Relaxed crystal structures

Cu2CdSnTe2S2 (C2), relaxed in r2SCAN+rVV10:
{"group": "C2", "cell": {"a": 13.094, "b": 5.866, "c": 5.887, "beta": 117.79}, "sites": [["Cd", "2a", 0, 0.035, 0], ["Sn", "2b", 0, 0.4742, 0.5], ["Cu", "4c", 0.2499, 0.5086, 0.1972], ["S", "4c", 0.1372, 0.2577, 0.883], ["Te", "4c", 0.146, 0.7486, 0.4019]]}

CdAl4As4Se (R3m), relaxed in r2SCAN+rVV10:
{"group": "R3m", "cell": {"a": 4.038, "c": 50.218}, "sites": [["Cd", "3a", 0, 0, 0], ["Al", "3a", 0, 0, 0.1964], ["Al", "3a", 0, 0, 0.4], ["Al", "3a", 0, 0, 0.5944], ["Al", "3a", 0, 0, 0.7982], ["As", "3a", 0, 0, 0.0511], ["As", "3a", 0, 0, 0.2455], ["As", "3a", 0, 0, 0.4491], ["As", "3a", 0, 0, 0.8473], ["Se", "3a", 0, 0, 0.6421]]}

CuCdGaS3 (Cc), relaxed in r2SCAN+rVV10:
{"group": "Cc", "cell": {"a": 6.682, "b": 11.644, "c": 6.689, "beta": 109.88}, "sites": [["Ga", "4a", 0, 0.0794, 0], ["Cu", "4a", -0.015, 0.4175, -0.0169], ["Cd", "4a", -0.0182, 0.7458, -0.0106], ["S", "4a", 0.3575, 0.0688, 0.1214], ["S", "4a", 0.3531, 0.4281, 0.1277], ["S", "4a", 0.3819, 0.7473, 0.0912]]}
